Relaxed point defects in Y2Hf3Ge4 (Pnma)

Each is one defect in a periodic cell, named by the atoms that it adds and removes. Nearby atoms may have rearranged, and its site needn't be the most stable one. Unless it was free, the lattice is the bulk crystal's, which may come from another functional.

One Y vacancy (Ge32Hf24Y15, net moment 2.4 μB), relaxed in r2SCAN:
71
Lattice="-7.2726 0 7.3485 0 0 14.697 0 13.8089 29.3939" pbc="T T T"
Ge -1.372 0.592 4.023
Ge -5.075 0.608 7.103
Y -0.055 1.324 8.651
Y -3.731 1.317 9.729
Hf -1.278 3.443 11.051
Ge -1.352 0.598 11.335
Ge -3.987 3.428 11.958
Hf -6.191 1.696 12.215
Hf -2.452 1.716 13.546
Ge -0.336 3.477 13.759
Ge -4.987 0.603 14.397
Hf -4.909 3.44 14.661
Ge -2.27 3.486 15.721
Y -0.039 5.591 15.993
Y -3.656 1.322 17.057
Y -3.688 5.59 17.07
Ge -5.917 3.454 17.328
Hf -1.268 3.405 18.35
Ge -1.356 6.304 18.669
Ge -3.984 3.472 19.292
Hf -6.138 1.737 19.585
Hf -6.169 5.187 19.583
Hf -2.57 1.734 20.836
Hf -2.522 5.181 20.819
Ge -0.365 3.435 21.111
Ge -4.979 6.308 21.733
Hf -4.959 3.415 22.037
Ge -2.278 7.505 22.342
Ge -2.298 3.447 23.086
Y -0.059 5.569 23.335
Hf -4.74 8.637 23.268
Y -3.702 5.559 24.435
Hf -1.097 8.628 24.498
Ge -5.963 3.39 24.657
Ge -5.907 7.502 25.425
Ge -1.362 6.303 26.01
Ge -1.333 10.368 26.757
Hf -6.178 5.159 26.95
Y -3.573 8.236 27.013
Y -7.217 8.233 28.093
Hf -2.524 5.173 28.171
Ge -4.986 10.342 28.363
Ge -5.001 6.304 29.091
Hf -2.346 10.366 29.42
Ge -2.269 7.507 29.684
Ge -6.92 10.346 30.321
Hf -4.726 8.636 30.622
Hf -4.773 12.069 30.62
Hf -1.102 8.638 31.83
Hf -1.08 12.181 31.822
Ge -3.254 10.381 32.134
Ge -5.906 7.513 32.768
Hf -5.987 10.365 33.049
Ge -1.348 10.367 34.075
Y -3.572 8.239 34.36
Y -3.584 12.492 34.365
Y -7.209 8.238 35.447
Y -7.235 12.528 35.488
Ge -4.989 10.362 35.71
Hf -2.353 10.349 36.758
Ge -2.283 13.215 37.035
Ge -6.915 10.383 37.674
Hf -4.699 12.066 37.974
Hf -1.105 12.077 39.18
Ge -3.264 10.338 39.496
Ge -5.869 13.163 40.155
Hf -5.992 10.361 40.385
Y -3.57 12.464 41.708
Y -7.211 12.464 42.805
Ge -2.38 13.155 44.37
Ge -5.934 13.205 47.478

One Hf vacancy (Ge32Hf23Y16, net moment 4.8 μB), relaxed in r2SCAN:
71
Lattice="-7.2726 0 7.3485 0 0 14.697 0 13.8089 29.3939" pbc="T T T"
Ge -1.383 0.625 3.993
Ge -5.014 0.473 7.005
Y -0.057 1.329 8.631
Y -3.732 1.377 9.683
Hf -1.302 3.452 11.023
Ge -1.357 0.615 11.302
Ge -4.025 3.452 11.945
Hf -6.195 1.715 12.266
Hf -2.553 1.729 13.457
Ge -0.392 3.452 13.732
Ge -4.999 0.598 14.4
Hf -4.921 3.452 14.666
Ge -2.275 3.452 15.705
Y -0.008 1.374 15.962
Y -0.008 5.53 15.962
Y -3.691 1.324 17.049
Y -3.691 5.58 17.049
Ge -5.927 3.452 17.33
Hf -1.308 3.452 18.405
Ge -1.383 6.28 18.69
Ge -4.013 3.452 19.194
Hf -6.125 1.746 19.644
Hf -6.125 5.158 19.644
Hf -2.67 1.776 20.844
Hf -2.67 5.129 20.844
Ge -0.377 3.452 21.136
Ge -5.014 6.432 21.702
Ge -2.282 7.494 22.325
Ge -2.217 3.452 23.051
Y -0.057 5.575 23.328
Hf -4.731 8.641 23.273
Y -3.732 5.528 24.38
Hf -1.105 8.623 24.477
Ge -5.947 3.452 24.787
Ge -5.905 7.504 25.418
Ge -1.357 6.29 25.999
Ge -1.35 10.357 26.738
Hf -6.195 5.19 26.963
Y -3.579 8.228 27.01
Y -7.219 8.238 28.097
Hf -2.553 5.176 28.154
Ge -4.978 10.357 28.364
Ge -4.999 6.306 29.097
Hf -2.35 10.357 29.42
Ge -2.266 7.495 29.692
Ge -6.912 10.357 30.322
Hf -4.738 8.628 30.623
Hf -4.738 12.085 30.623
Hf -1.098 8.616 31.846
Hf -1.098 12.097 31.846
Ge -3.27 10.357 32.133
Ge -5.924 7.49 32.773
Hf -5.992 10.357 33.04
Ge -1.343 10.357 34.093
Y -3.572 8.237 34.353
Y -3.572 12.476 34.353
Y -7.215 8.236 35.443
Y -7.215 12.477 35.443
Ge -4.983 10.357 35.699
Hf -2.35 10.357 36.765
Ge -2.282 13.219 37.022
Ge -6.915 10.357 37.672
Hf -4.731 12.073 37.97
Hf -1.105 12.09 39.174
Ge -3.268 10.357 39.498
Ge -5.905 13.21 40.115
Hf -5.989 10.357 40.392
Y -3.579 12.485 41.707
Y -7.219 12.475 42.794
Ge -2.266 13.218 44.389
Ge -5.924 13.224 47.47

One Ge vacancy (Ge31Hf24Y16, net moment 9.8 μB), relaxed in r2SCAN:
71
Lattice="-7.2726 0 7.3485 0 0 14.697 0 13.8089 29.3939" pbc="T T T"
Ge -1.3 0.589 3.97
Ge -5.013 0.599 7.097
Y -0.054 1.329 8.643
Y -3.642 1.354 9.714
Hf -1.284 3.452 11.044
Ge -1.344 0.599 11.331
Ge -3.996 3.454 11.946
Hf -6.195 1.739 12.22
Hf -2.544 1.728 13.469
Ge -0.366 3.456 13.76
Ge -5.021 0.585 14.347
Hf -4.929 3.442 14.66
Ge -2.306 3.455 15.724
Y -0.099 1.358 15.965
Y -0.059 5.57 15.986
Y -3.695 1.318 17.071
Y -3.697 5.582 17.077
Ge -5.924 3.448 17.342
Hf -1.288 3.46 18.386
Ge -1.354 6.302 18.666
Ge -3.992 3.451 19.289
Hf -6.156 1.723 19.615
Hf -6.167 5.179 19.594
Hf -2.556 1.724 20.812
Hf -2.534 5.18 20.815
Ge -0.364 3.438 21.113
Ge -4.994 6.308 21.748
Hf -4.919 3.464 22.018
Ge -2.283 7.503 22.349
Ge -2.278 3.465 23.065
Y -0.054 5.578 23.341
Hf -4.749 8.622 23.279
Y -3.698 5.574 24.425
Hf -1.117 8.645 24.499
Ge -5.92 3.437 24.679
Ge -5.927 7.473 25.426
Ge -1.358 6.309 26.016
Ge -1.352 10.375 26.76
Hf -6.168 5.167 26.951
Y -3.579 8.222 27.021
Y -7.22 8.222 28.114
Hf -2.541 5.177 28.162
Ge -4.987 10.354 28.362
Ge -4.996 6.309 29.101
Hf -2.348 10.37 29.425
Ge -2.281 7.499 29.69
Ge -6.92 10.359 30.326
Hf -4.732 8.643 30.634
Hf -4.753 12.081 30.615
Hf -1.123 8.62 31.841
Hf -1.035 12.111 31.869
Ge -3.262 10.381 32.147
Ge -5.92 7.514 32.778
Hf -5.987 10.366 33.051
Ge -1.346 10.353 34.099
Y -3.584 8.248 34.37
Y -3.591 12.484 34.382
Y -7.22 8.24 35.45
Y -7.215 12.491 35.476
Ge -4.993 10.377 35.745
Hf -2.365 10.374 36.787
Ge -2.28 13.217 37.035
Ge -6.918 10.355 37.696
Hf -4.766 12.1 38.044
Hf -1.115 12.092 39.193
Ge -3.299 10.365 39.501
Hf -5.987 10.28 40.386
Y -3.593 12.484 41.705
Y -7.224 12.474 42.796
Ge -2.292 13.196 44.401
Ge -5.916 13.215 47.472
